Relaxed surfaces of Y4CN (Imma)

Miller indices refer to the conventional cell with roughly a = 7.2 Å, b = 7.2 Å, c = 10.1 Å. A slab's termination, or an adsorbate's site, needn't be the most stable one. Unless it was free, the lattice is the bulk crystal's, which may come from another functional.

A (101) slab with H added as an adsorbate (8 C, 1 H, 8 N and 32 Y atoms), relaxed in RPBE with the first 33 atoms held:
49
Lattice="7.2393 0 0 -0.064 12.5756 0 0 0 27.1" pbc="T T F"
N 0.052 2.132 6.94
Y 5.598 1.143 7.845
Y 1.681 1.153 7.914
Y 0.008 4.042 7.909
Y 1.886 7.413 7.937
Y 3.59 4.216 8.032
Y 5.314 7.425 8.008
Y 3.605 10.332 8.02
Y -0.05 10.448 8.019
C 5.379 3.176 9.331
C 3.592 6.281 9.323
C 1.759 9.431 9.325
C -0.06 12.524 9.329
N 1.826 3.175 9.357
N 5.41 9.435 9.369
Y 7.222 2.096 10.684
Y 3.583 8.379 10.726
Y 3.599 2.26 10.782
Y 1.903 5.173 10.788
Y 5.285 5.185 10.798
Y 7.194 8.516 10.794
Y 5.501 11.435 10.789
Y 1.646 11.451 10.798
N 3.585 4.184 12.289
N -0.045 10.485 12.311
Y 1.894 3.218 13.802
Y 5.278 3.233 13.811
Y 3.585 6.152 13.805
Y 1.637 9.496 13.812
Y 5.494 9.484 13.802
Y -0.059 12.408 13.818
Y 7.196 6.289 13.874
Y 3.557 12.573 13.916
N 5.377 5.235 15.244
N 1.706 11.493 15.245
C 3.599 2.147 15.268
C 1.776 5.238 15.278
C 7.189 8.391 15.279
C 5.409 11.492 15.272
Y 3.59 4.21 16.57
Y 7.178 4.307 16.578
Y 5.462 7.25 16.586
Y -0.051 10.459 16.563
Y 1.924 0.943 16.684
Y 1.659 7.259 16.651
Y 3.534 10.632 16.693
Y 5.244 0.955 16.754
H 7.151 6.254 17.623
N 3.489 12.544 17.657

A (101) slab with H added as an adsorbate (8 C, 1 H, 8 N and 32 Y atoms), relaxed in RPBE with the first 33 atoms held:
49
Lattice="7.2393 0 0 -0.064 12.5756 0 0 0 27.1" pbc="T T F"
N 0.052 2.132 6.94
Y 5.598 1.143 7.845
Y 1.681 1.153 7.914
Y 0.008 4.042 7.909
Y 1.886 7.413 7.937
Y 3.59 4.216 8.032
Y 5.314 7.425 8.008
Y 3.605 10.332 8.02
Y -0.05 10.448 8.019
C 5.379 3.176 9.331
C 3.592 6.281 9.323
C 1.759 9.431 9.325
C -0.06 12.524 9.329
N 1.826 3.175 9.357
N 5.41 9.435 9.369
Y 7.222 2.096 10.684
Y 3.583 8.379 10.726
Y 3.599 2.26 10.782
Y 1.903 5.173 10.788
Y 5.285 5.185 10.798
Y 7.194 8.516 10.794
Y 5.501 11.435 10.789
Y 1.646 11.451 10.798
N 3.585 4.184 12.289
N -0.045 10.485 12.311
Y 1.894 3.218 13.802
Y 5.278 3.233 13.811
Y 3.585 6.152 13.805
Y 1.637 9.496 13.812
Y 5.494 9.484 13.802
Y -0.059 12.408 13.818
Y 7.196 6.289 13.874
Y 3.557 12.573 13.916
N 5.375 5.236 15.159
N 1.712 11.496 15.245
C 3.605 2.141 15.269
C 1.771 5.235 15.276
C 7.183 8.394 15.265
C 5.402 11.496 15.267
Y 3.641 4.261 16.564
Y 7.118 4.375 16.618
Y 5.469 7.171 16.634
Y 1.666 7.284 16.618
Y -0.054 10.44 16.569
Y 1.935 0.947 16.686
Y 5.256 0.939 16.733
Y 3.537 10.629 16.699
N 3.501 12.545 17.66
H 5.325 5.194 17.848

A (101) slab with H added as an adsorbate (8 C, 1 H, 8 N and 32 Y atoms), relaxed in RPBE with the first 33 atoms held:
49
Lattice="7.2393 0 0 -0.064 12.5756 0 0 0 27.1" pbc="T T F"
N 0.052 2.132 6.94
Y 5.598 1.143 7.845
Y 1.681 1.153 7.914
Y 0.008 4.042 7.909
Y 1.886 7.413 7.937
Y 3.59 4.216 8.032
Y 5.314 7.425 8.008
Y 3.605 10.332 8.02
Y -0.05 10.448 8.019
C 5.379 3.176 9.331
C 3.592 6.281 9.323
C 1.759 9.431 9.325
C -0.06 12.524 9.329
N 1.826 3.175 9.357
N 5.41 9.435 9.369
Y 7.222 2.096 10.684
Y 3.583 8.379 10.726
Y 3.599 2.26 10.782
Y 1.903 5.173 10.788
Y 5.285 5.185 10.798
Y 7.194 8.516 10.794
Y 5.501 11.435 10.789
Y 1.646 11.451 10.798
N 3.585 4.184 12.289
N -0.045 10.485 12.311
Y 1.894 3.218 13.802
Y 5.278 3.233 13.811
Y 3.585 6.152 13.805
Y 1.637 9.496 13.812
Y 5.494 9.484 13.802
Y -0.059 12.408 13.818
Y 7.196 6.289 13.874
Y 3.557 12.573 13.916
N 5.371 5.236 15.235
C 3.599 2.111 15.293
C 1.782 5.24 15.277
C 7.187 8.383 15.279
N 1.742 11.512 15.28
C 5.37 11.509 15.295
Y 3.589 4.211 16.588
Y 7.177 4.326 16.584
Y 5.465 7.249 16.592
Y 7.184 10.458 16.583
Y 1.899 0.957 16.655
Y 5.288 0.97 16.718
Y 1.659 7.269 16.659
Y 3.537 10.594 16.654
N 3.497 12.537 17.848
H 3.454 12.51 18.877

A (101) slab with OH added as an adsorbate (8 C, 1 H, 8 N, 1 O and 32 Y atoms), relaxed in RPBE with the first 33 atoms held:
50
Lattice="7.2393 0 0 -0.064 12.5756 0 0 0 27.1" pbc="T T F"
N 0.052 2.132 6.94
Y 5.598 1.143 7.845
Y 1.681 1.153 7.914
Y 0.008 4.042 7.909
Y 1.886 7.413 7.937
Y 3.59 4.216 8.032
Y 5.314 7.425 8.008
Y 3.605 10.332 8.02
Y -0.05 10.448 8.019
C 5.379 3.176 9.331
C 3.592 6.281 9.323
C 1.759 9.431 9.325
C -0.06 12.524 9.329
N 1.826 3.175 9.357
N 5.41 9.435 9.369
Y 7.222 2.096 10.684
Y 3.583 8.379 10.726
Y 3.599 2.26 10.782
Y 1.903 5.173 10.788
Y 5.285 5.185 10.798
Y 7.194 8.516 10.794
Y 5.501 11.435 10.789
Y 1.646 11.451 10.798
N 3.585 4.184 12.289
N -0.045 10.485 12.311
Y 1.894 3.218 13.802
Y 5.278 3.233 13.811
Y 3.585 6.152 13.805
Y 1.637 9.496 13.812
Y 5.494 9.484 13.802
Y -0.059 12.408 13.818
Y 7.196 6.289 13.874
Y 3.557 12.573 13.916
N 1.705 11.495 15.244
C 3.597 2.143 15.265
C 1.764 5.237 15.3
N 5.387 5.236 15.277
C 7.187 8.384 15.302
C 5.412 11.494 15.271
Y 3.585 4.199 16.568
Y 7.178 4.303 16.589
Y 5.462 7.251 16.595
Y -0.05 10.464 16.561
Y 1.925 0.944 16.685
Y 1.669 7.261 16.659
Y 3.537 10.63 16.699
Y 5.245 0.959 16.754
N 3.493 12.545 17.658
O 7.161 6.256 17.91
H 7.098 6.219 18.879

A (101) slab with OH added as an adsorbate (8 C, 1 H, 8 N, 1 O and 32 Y atoms), relaxed in RPBE with the first 33 atoms held:
50
Lattice="7.2393 0 0 -0.064 12.5756 0 0 0 27.1" pbc="T T F"
N 0.052 2.132 6.94
Y 5.598 1.143 7.845
Y 1.681 1.153 7.914
Y 0.008 4.042 7.909
Y 1.886 7.413 7.937
Y 3.59 4.216 8.032
Y 5.314 7.425 8.008
Y 3.605 10.332 8.02
Y -0.05 10.448 8.019
C 5.379 3.176 9.331
C 3.592 6.281 9.323
C 1.759 9.431 9.325
C -0.06 12.524 9.329
N 1.826 3.175 9.357
N 5.41 9.435 9.369
Y 7.222 2.096 10.684
Y 3.583 8.379 10.726
Y 3.599 2.26 10.782
Y 1.903 5.173 10.788
Y 5.285 5.185 10.798
Y 7.194 8.516 10.794
Y 5.501 11.435 10.789
Y 1.646 11.451 10.798
N 3.585 4.184 12.289
N -0.045 10.485 12.311
Y 1.894 3.218 13.802
Y 5.278 3.233 13.811
Y 3.585 6.152 13.805
Y 1.637 9.496 13.812
Y 5.494 9.484 13.802
Y -0.059 12.408 13.818
Y 7.196 6.289 13.874
Y 3.557 12.573 13.916
N 5.378 5.234 15.172
N 1.716 11.498 15.247
C 3.612 2.141 15.274
C 1.777 5.247 15.263
C 7.186 8.398 15.257
C 5.404 11.493 15.265
Y 3.614 4.255 16.57
Y 7.142 4.359 16.634
Y 5.472 7.191 16.641
Y 1.684 7.297 16.583
Y -0.053 10.437 16.573
Y 5.267 0.935 16.716
Y 1.944 0.951 16.701
Y 3.545 10.63 16.707
N 3.517 12.548 17.666
O 5.345 5.177 17.99
H 5.392 5.216 18.958

A (110) slab with H added as an adsorbate (4 C, 1 H, 4 N and 16 Y atoms), relaxed in RPBE with the first 12 atoms held:
25
Lattice="7.2393 0 0 0.016 7.2393 0 0 0 23.164" pbc="T T F"
Y 3.798 3.596 6.449
Y 7.049 3.594 6.495
C 5.415 5.351 6.629
Y 7.098 7.227 6.624
N 5.407 1.87 6.666
Y 3.773 7.235 6.667
N 3.618 0.001 9.039
Y 5.427 1.688 9.031
Y 5.441 5.528 9.027
C 7.255 7.238 9.047
Y 1.82 1.7 9.104
Y 1.835 5.557 9.111
Y 0.125 0.005 11.548
C 1.822 1.819 11.626
Y 0.147 3.644 11.613
Y 3.539 3.633 11.639
N 1.83 5.45 11.628
Y 3.511 7.238 11.568
Y 1.823 1.984 14.016
C 3.715 3.661 14.049
N 7.197 3.665 13.988
Y 1.826 5.306 13.974
H 3.523 7.192 13.992
Y 5.499 2.045 14.121
Y 5.489 5.272 14.16

A (110) slab with H added as an adsorbate (4 C, 1 H, 4 N and 16 Y atoms), relaxed in RPBE with the first 12 atoms held:
25
Lattice="7.2393 0 0 0.016 7.2393 0 0 0 23.164" pbc="T T F"
Y 3.798 3.596 6.449
Y 7.049 3.594 6.495
C 5.415 5.351 6.629
Y 7.098 7.227 6.624
N 5.407 1.87 6.666
Y 3.773 7.235 6.667
N 3.618 0.001 9.039
Y 5.427 1.688 9.031
Y 5.441 5.528 9.027
C 7.255 7.238 9.047
Y 1.82 1.7 9.104
Y 1.835 5.557 9.111
Y 3.513 7.238 11.542
Y 0.131 0.006 11.555
C 1.83 1.841 11.61
N 1.836 5.43 11.624
Y 0.129 3.638 11.67
Y 3.552 3.633 11.671
Y 1.835 1.989 14.049
N 7.244 3.658 14.042
Y 1.835 5.288 14.009
C 3.695 3.656 14.084
Y 5.47 1.944 14.261
Y 5.474 5.35 14.294
H 5.423 0.047 15.552

A (110) slab with H added as an adsorbate (4 C, 1 H, 4 N and 16 Y atoms), relaxed in RPBE with the first 12 atoms held:
25
Lattice="7.2393 0 0 0.016 7.2393 0 0 0 23.164" pbc="T T F"
Y 3.798 3.596 6.449
Y 7.049 3.594 6.495
C 5.415 5.351 6.629
Y 7.098 7.227 6.624
N 5.407 1.87 6.666
Y 3.773 7.235 6.667
N 3.618 0.001 9.039
Y 5.427 1.688 9.031
Y 5.441 5.528 9.027
C 7.255 7.238 9.047
Y 1.82 1.7 9.104
Y 1.835 5.557 9.111
Y 0.119 0.003 11.549
Y 3.503 0 11.546
C 1.836 1.823 11.63
Y 0.129 3.64 11.615
N 1.843 5.443 11.63
Y 3.528 3.636 11.699
Y 1.767 1.938 14.02
N 7.19 3.652 13.996
Y 1.764 5.348 13.963
Y 5.529 1.971 14.096
C 3.672 3.655 14.128
Y 5.536 5.308 14.144
H 3.576 3.714 15.26

A (110) slab with OH added as an adsorbate (4 C, 1 H, 4 N, 1 O and 16 Y atoms), relaxed in RPBE with the first 12 atoms held:
26
Lattice="7.2393 0 0 0.016 7.2393 0 0 0 23.164" pbc="T T F"
Y 3.798 3.596 6.449
Y 7.049 3.594 6.495
C 5.415 5.351 6.629
Y 7.098 7.227 6.624
N 5.407 1.87 6.666
Y 3.773 7.235 6.667
N 3.618 0.001 9.039
Y 5.427 1.688 9.031
Y 5.441 5.528 9.027
C 7.255 7.238 9.047
Y 1.82 1.7 9.104
Y 1.835 5.557 9.111
Y 3.508 0.001 11.513
Y 0.146 0.005 11.553
C 1.848 1.812 11.631
Y 0.148 3.638 11.628
Y 3.546 3.637 11.626
N 1.85 5.456 11.637
Y 1.822 2.004 14.023
N 7.227 3.666 14.002
Y 1.815 5.284 13.981
C 3.718 3.669 14.057
Y 5.458 2.015 14.153
Y 5.47 5.29 14.196
O 3.923 0.039 14.484
H 3.453 0.024 15.353

A (110) slab with OH added as an adsorbate (4 C, 1 H, 4 N, 1 O and 16 Y atoms), relaxed in RPBE with the first 12 atoms held:
26
Lattice="7.2393 0 0 0.016 7.2393 0 0 0 23.164" pbc="T T F"
Y 3.798 3.596 6.449
Y 7.049 3.594 6.495
C 5.415 5.351 6.629
Y 7.098 7.227 6.624
N 5.407 1.87 6.666
Y 3.773 7.235 6.667
N 3.618 0.001 9.039
Y 5.427 1.688 9.031
Y 5.441 5.528 9.027
C 7.255 7.238 9.047
Y 1.82 1.7 9.104
Y 1.835 5.557 9.111
Y 3.505 0 11.537
Y 0.133 0.006 11.557
C 1.835 1.842 11.603
N 1.84 5.429 11.614
Y 0.133 3.637 11.661
Y 3.558 3.632 11.667
Y 1.835 2 14.05
N 0.017 3.658 14.048
Y 1.835 5.279 14.007
C 3.708 3.656 14.084
Y 5.488 1.953 14.285
Y 5.491 5.347 14.312
O 5.346 0.043 15.608
H 4.554 0.048 16.181

A (101) slab with O added as an adsorbate (8 C, 8 N, 1 O and 32 Y atoms), relaxed in r2SCAN with the first 25 atoms held:
49
Lattice="7.184 0 0 -0.0786 12.4881 0 0 0 27.0067" pbc="T T F"
N 0.057 2.123 6.952
Y 5.553 1.136 7.824
Y 1.678 1.146 7.899
Y 0.009 4.025 7.892
Y 1.868 7.366 7.908
Y 3.558 4.182 8.007
Y 5.27 7.378 7.986
Y 3.572 10.264 8.003
Y -0.061 10.38 8.001
N 1.812 3.153 9.342
C 5.334 3.157 9.312
C 3.56 6.233 9.301
C 1.732 9.372 9.305
C -0.071 12.432 9.31
N 5.362 9.375 9.353
Y 7.169 2.084 10.641
Y 3.568 2.245 10.745
Y 1.88 5.135 10.748
Y 3.551 8.324 10.687
Y 5.241 5.149 10.764
Y 7.128 8.456 10.76
Y 1.622 11.373 10.77
Y 5.445 11.356 10.757
N 3.553 4.159 12.242
N -0.057 10.408 12.265
Y 1.877 3.187 13.731
Y 5.439 9.425 13.744
Y 5.232 3.203 13.752
Y 3.549 6.097 13.763
Y 7.127 6.236 13.806
Y 1.607 9.436 13.763
Y -0.075 12.331 13.755
Y 3.508 12.48 13.86
C 3.561 2.124 15.182
C 1.752 5.184 15.205
N 5.329 5.191 15.185
C 7.114 8.334 15.219
N 1.672 11.415 15.162
C 5.354 11.414 15.192
Y 3.549 4.154 16.486
Y 7.117 10.403 16.488
Y 1.893 0.936 16.604
Y 7.108 4.312 16.579
Y 5.447 7.169 16.59
Y 3.487 10.549 16.619
Y 5.2 0.948 16.685
Y 1.578 7.172 16.651
O 7.072 6.196 17.583
N 3.435 12.449 17.557

A (110) slab (4 C, 4 N and 16 Y atoms), relaxed in r2SCAN:
24
Lattice="7.184 0 0 0.0221 7.184 0 0 0 23.1098" pbc="T T F"
Y 5.376 1.617 7.741
Y 5.392 5.565 7.687
Y 1.805 1.651 7.868
Y 1.827 5.536 7.916
N 3.679 7.171 7.931
C 7.143 7.169 7.889
Y 0.113 0.01 10.264
Y 3.487 0.003 10.269
C 1.814 1.808 10.284
Y 0.151 3.624 10.343
Y 3.508 3.616 10.333
N 1.828 5.403 10.28
Y 1.821 1.933 12.777
Y 5.433 1.943 12.84
N 0.039 3.619 12.83
C 3.633 3.622 12.826
Y 1.822 5.291 12.767
Y 5.437 5.317 12.846
N 5.449 1.773 15.179
Y 3.79 3.63 15.241
Y 7.089 3.62 15.194
C 5.462 5.493 15.221
Y 3.813 0.059 15.369
Y 7.049 0.055 15.422

A (110) slab with O added as an adsorbate (4 C, 4 N, 1 O and 16 Y atoms), relaxed in r2SCAN with the first 12 atoms held:
25
Lattice="7.184 0 0 0.0221 7.184 0 0 0 23.1098" pbc="T T F"
Y 5.392 5.565 6.437
Y 5.376 1.617 6.491
Y 1.805 1.651 6.618
C 7.143 7.169 6.639
Y 1.827 5.536 6.666
N 3.679 7.171 6.681
Y 0.113 0.01 9.014
Y 3.487 0.003 9.019
C 1.814 1.808 9.034
N 1.828 5.403 9.03
Y 0.151 3.624 9.093
Y 3.508 3.616 9.083
Y 1.827 1.923 11.486
Y 5.436 1.949 11.639
N 0.04 3.606 11.598
C 3.616 3.632 11.603
Y 1.811 5.293 11.556
Y 5.431 5.309 11.569
N 5.578 1.662 13.91
Y 7.116 3.63 13.946
O 1.726 5.222 13.924
Y 3.626 3.797 13.973
C 5.466 5.451 13.982
Y 3.935 0.121 14.138
Y 0.056 7.081 14.104

A (110) slab with O added as an adsorbate (4 C, 4 N, 1 O and 16 Y atoms), relaxed in r2SCAN with the first 12 atoms held:
25
Lattice="7.184 0 0 0.0221 7.184 0 0 0 23.1098" pbc="T T F"
Y 5.392 5.565 6.437
Y 5.376 1.617 6.491
Y 1.805 1.651 6.618
C 7.143 7.169 6.639
Y 1.827 5.536 6.666
N 3.679 7.171 6.681
Y 0.113 0.01 9.014
Y 3.487 0.003 9.019
C 1.814 1.808 9.034
N 1.828 5.403 9.03
Y 0.151 3.624 9.093
Y 3.508 3.616 9.083
Y 1.821 5.294 11.478
Y 1.827 1.935 11.582
Y 5.423 1.96 11.55
N 0.049 3.619 11.597
C 3.624 3.627 11.588
Y 5.444 5.331 11.639
N 5.456 1.822 13.92
Y 7.152 3.579 13.929
O 1.72 1.836 13.952
Y 3.751 3.624 13.972
C 5.439 5.534 13.974
Y 3.785 0.12 14.075
Y 7.123 0.137 14.104

A (110) slab (6 C, 6 N and 24 Y atoms), relaxed in r2SCAN:
36
Lattice="7.184 0 0 0.0221 7.184 0 0 0 28.1973" pbc="T T F"
Y 5.373 1.611 7.731
Y 5.391 5.561 7.686
Y 1.803 1.651 7.867
Y 1.825 5.537 7.919
N 3.678 7.167 7.934
C 7.138 7.167 7.893
Y 0.105 0.013 10.274
Y 3.495 0.007 10.28
C 1.813 1.807 10.264
Y 3.521 3.611 10.339
N 1.827 5.405 10.268
Y 0.138 3.619 10.354
Y 1.825 5.289 12.749
Y 1.819 1.938 12.764
N 0.043 3.621 12.813
C 3.63 3.619 12.809
Y 5.437 1.945 12.924
Y 5.441 5.309 12.905
Y 3.753 3.626 15.292
Y 7.116 3.619 15.274
Y 3.762 0.058 15.449
Y 7.113 0.053 15.433
N 5.435 1.835 15.385
C 5.448 5.431 15.388
Y 5.437 1.74 17.843
C 0.06 0.059 17.933
N 3.646 0.056 17.929
Y 1.859 1.762 17.923
Y 5.456 5.541 17.859
Y 1.877 5.556 17.918
Y 0.216 0.069 20.331
Y 3.513 0.058 20.278
C 1.889 1.934 20.305
N 1.9 5.395 20.263
Y 0.267 3.682 20.467
Y 3.5 3.676 20.511

A (001) slab (6 C, 6 N and 24 Y atoms), relaxed in r2SCAN with the first 12 atoms held:
36
Lattice="7.1668 0 0 0 7.2232 0 0 0 28.1298" pbc="T T F"
Y 1.889 5.417 12.722
Y 5.278 5.417 12.722
C 3.583 0 12.797
C 3.583 3.612 12.797
Y 1.889 1.806 12.873
Y 5.278 1.806 12.873
Y 3.583 0.127 15.259
N 1.792 1.806 15.333
N 5.375 1.806 15.333
Y 3.583 3.485 15.259
Y 0 0.127 15.408
Y 0 3.485 15.408
Y 1.621 1.806 7.671
Y 5.546 1.806 7.671
C 0 0.037 7.917
C 0 3.574 7.917
Y 1.651 5.417 7.862
Y 5.516 5.417 7.862
Y 0 3.727 10.255
Y 3.583 3.735 10.324
N 1.788 5.417 10.256
N 5.379 5.417 10.256
Y 0 7.107 10.255
Y 3.583 7.1 10.324
Y 1.697 1.806 17.812
Y 5.469 1.806 17.812
C 0 0 17.892
C 0 3.612 17.892
Y 1.698 5.417 17.881
Y 5.469 5.417 17.881
Y 0 3.771 20.261
N 1.886 5.417 20.263
N 5.281 5.417 20.263
Y 0 7.064 20.261
Y 3.583 3.81 20.415
Y 3.583 7.025 20.415

A (011) slab (8 C, 8 N and 32 Y atoms), relaxed in r2SCAN:
48
Lattice="7.184 0 0 0.0344 12.4232 0 0 0 27.0679" pbc="T T F"
C 0.106 0.061 8.158
Y 5.553 1.008 9.123
Y 0.057 10.492 9.105
Y 3.643 4.339 9.194
Y 1.952 7.182 9.181
Y 1.721 1.006 9.274
Y 7.189 4.12 9.274
Y 5.308 7.172 9.275
Y 3.578 10.342 9.297
C 1.783 5.172 10.55
N 7.184 2.129 10.628
N 5.421 5.175 10.608
N 3.606 8.31 10.599
N 1.865 11.345 10.63
C 5.352 11.349 10.563
Y 3.603 6.223 11.917
Y 7.204 12.409 11.85
Y 1.686 3.173 12.034
Y 5.492 3.181 11.995
Y 7.177 6.099 12.014
Y 1.908 9.355 11.996
Y 5.283 9.353 12.018
Y 3.605 12.273 12.041
C 7.167 4.132 13.537
C 3.582 10.323 13.531
Y 7.144 2.182 15.027
Y 1.879 11.282 15.034
Y 1.657 5.1 15.072
Y 5.466 5.102 15.05
Y 3.573 8.356 15.054
Y 5.257 11.274 15.073
Y 3.545 2.046 15.218
Y 7.146 8.232 15.151
N 1.7 3.111 16.438
N 3.565 12.326 16.44
C 5.397 3.106 16.505
N 7.143 6.145 16.469
C 1.782 9.283 16.518
N 5.328 9.28 16.46
Y 1.809 1.026 17.794
Y 7.171 4.113 17.771
Y 5.441 7.283 17.793
Y 3.56 10.335 17.794
Y 5.162 1.024 17.945
Y 1.613 7.273 17.887
Y 7.107 10.117 17.874
Y 3.508 3.963 17.963
C 3.424 1.971 18.91

A (101) slab (4 C, 4 N and 16 Y atoms), relaxed in r2SCAN with the first 12 atoms held:
24
Lattice="7.184 0 0 -3.5527 6.2441 0 0 0 25.5073" pbc="T T F"
Y 1.825 5.205 10.418
Y 0.116 2.022 10.505
Y 3.49 2.002 10.498
Y -1.751 5.343 10.498
N 1.805 1.039 12.004
Y 0.119 0.077 13.51
Y 3.493 0.057 13.503
Y 1.807 2.98 13.51
Y -1.769 3.118 13.59
N 0.017 2.079 14.931
C 3.609 2.079 14.931
C -1.759 5.201 14.931
Y 5.36 0.936 7.727
Y 1.807 1.038 7.725
Y 0.1 4.244 7.727
Y 3.522 4.219 7.658
C 0.001 0.003 9.037
C 1.813 3.12 9.037
N 3.582 0.006 9.083
Y 1.805 1.039 16.215
Y 5.435 1.2 16.373
Y -0.093 4.049 16.373
Y 3.795 4.06 16.442
N -1.709 3.083 17.34

A (011) slab (4 C, 4 N and 16 Y atoms), relaxed in r2SCAN with the first 12 atoms held:
24
Lattice="7.1668 0 0 3.5834 6.2265 0 0 0 25.5532" pbc="T T F"
Y 3.583 2.137 10.402
Y 7.167 2.258 10.488
Y 5.472 5.176 10.505
Y 8.861 5.176 10.505
C 7.167 4.19 12.019
Y 5.472 3.204 13.534
Y 8.861 3.204 13.534
Y 7.167 0.016 13.637
Y 7.167 6.122 13.55
C 7.167 2.095 14.961
N 5.375 5.208 14.961
N 8.958 5.208 14.961
Y 1.881 1.185 7.679
Y 5.285 1.185 7.679
Y 3.583 4.099 7.76
Y 7.167 4.2 7.761
C 3.583 0.063 9.036
N 5.375 3.173 9.09
N 8.959 3.173 9.09
Y 7.167 4.191 16.233
Y 3.583 4.265 16.302
Y 1.659 0.918 16.438
Y 5.507 0.918 16.438
C 3.583 6.11 17.463

A (211) slab (8 C, 8 N and 32 Y atoms), relaxed in r2SCAN with the first 17 atoms held:
48
Lattice="7.184 0 0 -3.5307 11.9421 0 0 0 28.3384" pbc="T T F"
Y 1.825 3.88 12.166
Y 5.433 3.961 12.303
Y -0.037 9.823 12.332
Y 3.773 9.837 12.348
C -1.737 8.164 13.037
Y -0.063 6.491 13.726
Y 3.747 6.505 13.742
Y 1.807 0.425 13.771
Y 5.415 0.505 13.908
N 5.436 4.914 14.567
C 0.079 10.885 14.567
N 3.671 10.885 14.567
Y -1.728 9.323 15.227
Y -0.059 3.323 15.393
Y 3.751 3.337 15.409
Y 1.88 9.403 15.364
C 5.425 1.664 16.098
Y 5.348 1.42 7.83
Y 1.799 1.522 7.887
N 3.646 0.043 8.65
C 7.127 0.038 8.604
Y 1.849 10.418 9.117
Y 0.105 4.377 9.33
Y 3.529 4.365 9.26
Y -1.726 10.52 9.32
C 1.806 2.745 9.939
Y 0.115 1.081 10.758
Y 3.484 1.076 10.761
Y 1.83 6.947 10.806
Y -1.745 7.041 10.859
N 0.043 5.456 11.48
C 3.629 5.458 11.452
N -1.727 11.412 11.52
Y -1.74 5.888 16.806
Y 0.214 11.918 16.809
Y 3.559 11.904 16.762
Y 1.863 5.965 16.893
N 1.893 10.266 17.517
C 0.034 4.396 17.613
N 3.683 4.423 17.598
Y 5.437 2.892 18.265
Y 0.262 8.858 18.42
Y 1.876 2.993 18.482
Y 3.498 8.888 18.46
C 1.888 7.244 18.908
Y 0.253 5.578 19.82
Y 3.531 5.589 19.764
N 1.917 4.298 20.179

A (211) slab (8 C, 8 N and 32 Y atoms), relaxed in r2SCAN with the first 16 atoms held:
48
Lattice="7.184 0 0 -3.5307 11.9421 0 0 0 27.5129" pbc="T T F"
Y 1.825 3.88 12.166
Y 5.433 3.961 12.303
Y -0.037 9.823 12.332
Y 3.773 9.837 12.348
C -1.737 8.164 13.037
Y -0.063 6.491 13.726
Y 3.747 6.505 13.742
Y 1.807 0.425 13.771
Y 5.415 0.505 13.908
N 5.436 4.914 14.567
C 0.079 10.885 14.567
N 3.671 10.885 14.567
Y -1.728 9.323 15.227
Y -0.059 3.323 15.393
Y 3.751 3.337 15.409
Y 1.88 9.403 15.364
Y 5.337 1.335 7.788
Y 1.79 1.462 7.888
N 3.637 0.001 8.643
C 3.593 11.937 8.596
N 1.773 5.68 8.916
Y 1.844 10.383 9.143
Y 3.448 4.389 9.2
Y 0.147 4.379 9.266
Y -1.732 10.472 9.325
C 1.802 2.663 9.941
Y 1.826 6.919 10.64
Y 0.112 1.044 10.745
Y 3.476 1.046 10.745
Y -1.745 7.025 10.885
N 0.004 5.437 11.534
C 3.677 5.445 11.516
N -1.729 11.389 11.52
C 5.429 1.649 16.185
Y 5.438 5.902 16.818
Y 1.858 5.981 16.842
Y 0.211 11.914 16.821
Y 3.564 11.894 16.772
N 1.894 10.234 17.522
C 0.069 4.403 17.644
N 3.651 4.425 17.61
Y 5.436 2.888 18.31
Y 1.869 2.965 18.341
Y 0.259 8.825 18.401
Y 3.495 8.841 18.451
C 1.878 7.167 18.943
Y 3.551 5.564 19.645
Y 0.189 5.598 19.712

A (201) slab (14 C, 14 N and 56 Y atoms), relaxed in r2SCAN with the first 40 atoms held:
84
Lattice="7.2232 0 0 0 21.5169 0 0 0 29.5931" pbc="T T F"
Y 1.806 6.611 12.535
Y 5.417 6.469 12.585
C 0 11.952 12.651
C 3.612 11.952 12.651
Y 1.806 17.435 12.718
Y 5.417 17.293 12.768
N 5.417 4.182 13.496
Y 0.127 9.631 13.471
Y 3.485 9.631 13.471
N 5.417 14.94 13.496
Y 0.127 20.249 13.521
Y 3.485 20.249 13.521
Y 5.417 12.587 14.224
Y 1.806 12.445 14.274
C 0 17.928 14.341
C 3.612 17.928 14.341
Y 5.417 1.894 14.408
Y 1.806 1.752 14.458
Y 3.738 4.708 15.21
Y 7.096 4.708 15.21
N 1.806 10.158 15.186
Y 3.738 15.607 15.161
Y 7.096 15.607 15.161
N 1.806 20.916 15.186
Y 1.806 18.563 15.913
C 0 2.387 16.03
C 3.612 2.387 16.03
Y 5.417 18.421 15.964
Y 5.417 7.728 16.147
Y 1.806 7.87 16.097
Y 0.127 0.066 16.85
Y 3.485 0.066 16.85
N 5.417 5.375 16.875
Y 0.127 10.684 16.9
Y 3.485 10.684 16.9
N 5.417 16.134 16.875
Y 5.417 3.022 17.603
Y 1.806 2.88 17.653
C 0 8.363 17.72
C 3.612 8.363 17.72
Y 1.806 20.929 7.734
Y 5.417 21.078 7.762
Y 3.727 2.368 8.535
Y 7.108 2.368 8.535
N 1.806 19.071 8.689
C 3.654 0.066 9.24
C 7.181 0.066 9.24
Y 1.806 5.488 9.34
Y 5.417 5.369 9.379
Y 0.153 19.155 10.042
Y 3.458 19.155 10.042
N 5.417 3.008 10.147
Y 0.111 8.324 10.222
Y 3.501 8.324 10.222
Y 1.806 0.475 10.913
Y 5.417 0.682 10.898
C 3.614 5.996 10.926
C 7.221 5.996 10.926
Y 1.806 11.327 11.076
Y 5.417 11.441 11.052
Y 3.743 3.666 11.787
Y 7.092 3.666 11.787
N 1.806 8.975 11.824
N 1.806 19.715 11.804
Y 3.731 14.306 11.889
Y 7.103 14.306 11.889
Y 5.417 13.887 17.718
Y 1.806 13.727 17.807
N 1.806 0.752 17.978
N 1.806 11.331 18.546
Y 3.737 16.702 18.519
Y 7.097 16.702 18.519
Y 3.773 6.041 18.567
Y 7.062 6.041 18.567
Y 1.806 9.023 19.247
Y 5.417 8.777 19.408
C 3.644 14.433 19.387
C 7.191 14.433 19.387
N 5.417 6.662 19.747
Y 0.15 12.08 20.236
Y 3.462 12.08 20.236
Y 5.417 14.961 20.853
Y 1.806 14.855 20.976
N 1.806 12.796 21.385
